Relaxed crystal structures

Ce4As3 (I-43d), relaxed in r2SCAN:
{"group": "I-43d", "cell": {"a": 9.114}, "sites": [["Ce", "16c", 0.0682, 0.0682, 0.0682], ["As", "12a", 0.375, 0, 0.25]]}
